Relaxed structures: Rb2MgFeH6

Films of Rb2MgFeH6 with (11-20) faces were cut to different thicknesses. Each has the bulk's composition, and bare surfaces. Indices refer to the conventional cell of the ordered crystal (P-3m1). The in-plane lattice was held at the bulk's, and all atoms relaxed.

The (11-20) surface of Rb2MgFeH6 (P-3m1), 6.0 Å film, relaxed in HSE06:
20
Lattice="4.7804 0 0 0 10.4087 0 0 0 18.3208" pbc="T T F"
H 3.256 4.543 6.845
H 1.524 5.866 6.845
Rb 3.47 1.961 7.66
Rb 1.311 8.448 7.66
Mg 0 5.204 7.809
H 1.432 3.852 8.008
Fe 2.39 5.204 8.047
H 3.349 6.556 8.008
H 1.391 0.678 9.12
H 3.389 9.73 9.12
H 3.389 4.526 9.201
H 1.391 5.883 9.201
Fe 2.39 0 10.274
H 3.349 1.352 10.313
H 1.432 9.057 10.313
Mg 0 0 10.512
Rb 1.311 3.244 10.661
Rb 3.47 7.165 10.661
H 1.524 0.662 11.476
H 3.256 9.747 11.476

The (11-20) surface of Rb2MgFeH6 (P-3m1), 6.0 Å film, relaxed in PBEsol:
20
Lattice="4.7637 0 0 0 10.3383 0 0 0 18.3208" pbc="T T F"
H 3.162 4.534 6.845
H 1.602 5.805 6.845
Rb 3.479 1.937 7.662
Rb 1.285 8.401 7.662
Mg 0 5.169 7.814
H 1.487 3.825 8.018
H 3.276 6.513 8.018
Fe 2.382 5.169 8.069
H 1.415 0.687 9.128
H 3.349 9.652 9.128
H 3.349 4.482 9.193
H 1.415 5.856 9.193
Fe 2.382 0 10.252
H 3.276 1.344 10.302
H 1.487 8.995 10.302
Mg 0 0 10.506
Rb 1.285 3.232 10.659
Rb 3.479 7.106 10.659
H 1.602 0.636 11.476
H 3.162 9.703 11.476

The (11-20) surface of Rb2MgFeH6 (P-3m1), 6.0 Å film, relaxed in r2SCAN:
20
Lattice="4.7672 0 0 0 10.4089 0 0 0 18.3208" pbc="T T F"
H 3.223 4.549 6.836
H 1.544 5.859 6.836
Rb 3.49 1.951 7.655
Rb 1.278 8.458 7.655
Mg 0 5.204 7.797
H 1.447 3.859 7.999
Fe 2.384 5.204 8.039
H 3.32 6.55 7.999
H 1.397 0.68 9.141
H 3.37 9.729 9.141
H 3.37 4.525 9.179
H 1.397 5.884 9.179
Fe 2.384 0 10.282
H 3.32 1.346 10.322
H 1.447 9.063 10.322
Mg 0 0 10.523
Rb 1.278 3.254 10.666
Rb 3.49 7.155 10.666
H 1.544 0.655 11.485
H 3.223 9.754 11.485

The (11-20) surface of Rb2MgFeH6 (P-3m1), 9.0 Å film, relaxed in HSE06:
30
Lattice="4.7804 0 0 0 10.4087 0 0 0 21.3052" pbc="T T F"
H 3.248 4.495 6.575
H 1.533 5.913 6.575
Mg 0 5.204 7.483
Rb 3.394 2.012 7.809
H 1.409 3.855 7.766
Fe 2.39 5.204 7.767
H 3.371 6.554 7.766
Rb 1.386 8.396 7.809
H 3.377 4.526 8.909
H 1.403 5.883 8.909
H 1.443 0.664 9.466
H 3.338 9.744 9.466
Mg 0 0 10.653
Fe 2.39 0 10.653
H 3.324 1.357 10.653
Rb 1.224 3.62 10.653
Rb 3.556 6.789 10.653
H 1.457 9.052 10.653
H 1.443 0.664 11.839
H 3.338 9.744 11.839
H 3.377 4.526 12.396
H 1.403 5.883 12.396
Rb 3.394 2.012 13.496
H 1.409 3.855 13.54
Fe 2.39 5.204 13.538
H 3.371 6.554 13.54
Rb 1.386 8.396 13.496
Mg 0 5.204 13.822
H 3.248 4.495 14.73
H 1.533 5.913 14.73

The (11-20) surface of Rb2MgFeH6 (P-3m1), 9.0 Å film, relaxed in PBEsol:
30
Lattice="4.7637 0 0 0 10.3383 0 0 0 21.3052" pbc="T T F"
H 3.152 4.479 6.582
H 1.612 5.859 6.582
Mg 0 5.169 7.481
Rb 3.396 1.987 7.828
H 1.457 3.837 7.807
Fe 2.382 5.169 7.793
H 3.307 6.501 7.807
Rb 1.368 8.351 7.828
H 3.329 4.505 8.925
H 1.435 5.833 8.925
H 1.495 0.667 9.476
H 3.269 9.671 9.476
Mg 0 0 10.653
Fe 2.382 0 10.653
H 3.249 1.357 10.653
Rb 1.198 3.593 10.653
Rb 3.566 6.746 10.653
H 1.515 8.981 10.653
H 1.495 0.667 11.829
H 3.269 9.671 11.829
H 3.329 4.505 12.38
H 1.435 5.833 12.38
Rb 3.396 1.987 13.477
H 1.457 3.837 13.498
Fe 2.382 5.169 13.512
H 3.307 6.501 13.498
Rb 1.368 8.351 13.477
Mg 0 5.169 13.824
H 3.152 4.479 14.723
H 1.612 5.859 14.723

The (11-20) surface of Rb2MgFeH6 (P-3m1), 9.0 Å film, relaxed in r2SCAN:
30
Lattice="4.7672 0 0 0 10.4089 0 0 0 21.3052" pbc="T T F"
H 3.215 4.504 6.571
H 1.552 5.905 6.571
Mg 0 5.204 7.477
Rb 3.414 2.002 7.804
H 1.423 3.863 7.769
Fe 2.384 5.204 7.764
H 3.344 6.546 7.769
Rb 1.353 8.407 7.804
H 3.355 4.532 8.9
H 1.413 5.877 8.9
H 1.456 0.666 9.473
H 3.311 9.743 9.473
Mg 0 0 10.653
Fe 2.384 0 10.653
H 3.295 1.353 10.653
Rb 1.2 3.613 10.653
Rb 3.567 6.796 10.653
H 1.472 9.056 10.653
H 1.456 0.666 11.832
H 3.311 9.743 11.832
H 3.355 4.532 12.405
H 1.413 5.877 12.405
Rb 3.414 2.002 13.501
H 1.423 3.863 13.537
Fe 2.384 5.204 13.541
H 3.344 6.546 13.537
Rb 1.353 8.407 13.501
Mg 0 5.204 13.828
H 3.215 4.504 14.734
H 1.552 5.905 14.734

The (11-20) surface of Rb2MgFeH6 (P-3m1), 11.9 Å film, relaxed in HSE06:
40
Lattice="4.7804 0 0 0 10.4087 0 0 0 24.2896" pbc="T T F"
H 3.255 4.521 6.676
H 1.525 5.887 6.676
Mg 0 5.204 7.623
Rb 3.413 2.011 7.723
Rb 1.367 8.398 7.723
H 1.417 3.854 7.87
Fe 2.39 5.204 7.873
H 3.363 6.555 7.87
H 3.382 4.522 9.016
H 1.399 5.886 9.016
H 1.433 0.667 9.279
H 3.347 9.741 9.279
Mg 0 0 10.485
Fe 2.39 0 10.461
H 3.33 1.354 10.49
H 1.451 9.054 10.49
Rb 1.329 3.532 10.727
Rb 3.451 6.877 10.727
H 1.455 0.672 11.637
H 3.326 9.736 11.637
H 3.326 4.532 12.652
H 1.455 5.877 12.652
Rb 3.451 1.673 13.563
Rb 1.329 8.736 13.563
H 1.451 3.85 13.799
Mg 0 5.204 13.804
Fe 2.39 5.204 13.829
H 3.33 6.559 13.799
H 3.347 4.537 15.011
H 1.433 5.872 15.011
H 1.399 0.682 15.274
H 3.382 9.727 15.274
Fe 2.39 0 16.416
H 3.363 1.351 16.419
H 1.417 9.058 16.419
Rb 1.367 3.193 16.566
Rb 3.413 7.215 16.566
Mg 0 0 16.666
H 1.525 0.683 17.614
H 3.255 9.726 17.614

The (11-20) surface of Rb2MgFeH6 (P-3m1), 11.9 Å film, relaxed in PBEsol:
40
Lattice="4.7637 0 0 0 10.3383 0 0 0 24.2896" pbc="T T F"
H 3.162 4.508 6.696
H 1.602 5.83 6.696
Mg 0 5.169 7.642
Rb 3.421 1.987 7.751
Rb 1.343 8.352 7.751
H 1.468 3.832 7.919
Fe 2.382 5.169 7.913
H 3.296 6.507 7.919
H 3.335 4.496 9.042
H 1.428 5.842 9.042
H 1.481 0.676 9.304
H 3.283 9.662 9.304
Mg 0 0 10.5
Fe 2.382 0 10.471
H 3.257 1.352 10.505
H 1.506 8.986 10.505
Rb 1.309 3.504 10.74
Rb 3.455 6.834 10.74
H 1.514 0.665 11.649
H 3.249 9.673 11.649
H 3.249 4.504 12.64
H 1.514 5.834 12.64
Rb 3.455 1.665 13.55
Rb 1.309 8.673 13.55
H 1.506 3.817 13.785
Mg 0 5.169 13.79
Fe 2.382 5.169 13.819
H 3.257 6.521 13.785
H 3.283 4.493 14.985
H 1.481 5.845 14.985
H 1.428 0.673 15.248
H 3.335 9.665 15.248
Fe 2.382 0 16.376
H 3.296 1.338 16.37
H 1.468 9.001 16.37
Rb 1.343 3.182 16.538
Rb 3.421 7.156 16.538
Mg 0 0 16.647
H 1.602 0.661 17.593
H 3.162 9.677 17.593

The (11-20) surface of Rb2MgFeH6 (P-3m1), 11.9 Å film, relaxed in r2SCAN:
40
Lattice="4.7672 0 0 0 10.4089 0 0 0 24.2896" pbc="T T F"
H 3.223 4.529 6.675
H 1.544 5.88 6.675
Mg 0 5.204 7.623
Rb 3.434 2 7.719
Rb 1.333 8.409 7.719
H 1.432 3.861 7.873
Fe 2.384 5.204 7.873
H 3.335 6.548 7.873
H 3.36 4.527 9.009
H 1.407 5.882 9.009
H 1.445 0.67 9.294
H 3.322 9.739 9.294
Mg 0 0 10.495
Fe 2.384 0 10.467
H 3.302 1.35 10.495
H 1.465 9.059 10.495
Rb 1.302 3.527 10.73
Rb 3.466 6.882 10.73
H 1.471 0.669 11.642
H 3.296 9.74 11.642
H 3.296 4.536 12.648
H 1.471 5.873 12.648
Rb 3.466 1.678 13.56
Rb 1.302 8.731 13.56
H 1.465 3.854 13.795
Mg 0 5.204 13.795
Fe 2.384 5.204 13.823
H 3.302 6.555 13.795
H 3.322 4.534 14.995
H 1.445 5.875 14.995
H 1.407 0.678 15.281
H 3.36 9.731 15.281
Fe 2.384 0 16.417
H 3.335 1.344 16.417
H 1.432 9.065 16.417
Rb 1.333 3.205 16.57
Rb 3.434 7.204 16.57
Mg 0 0 16.667
H 1.544 0.675 17.615
H 3.223 9.734 17.615
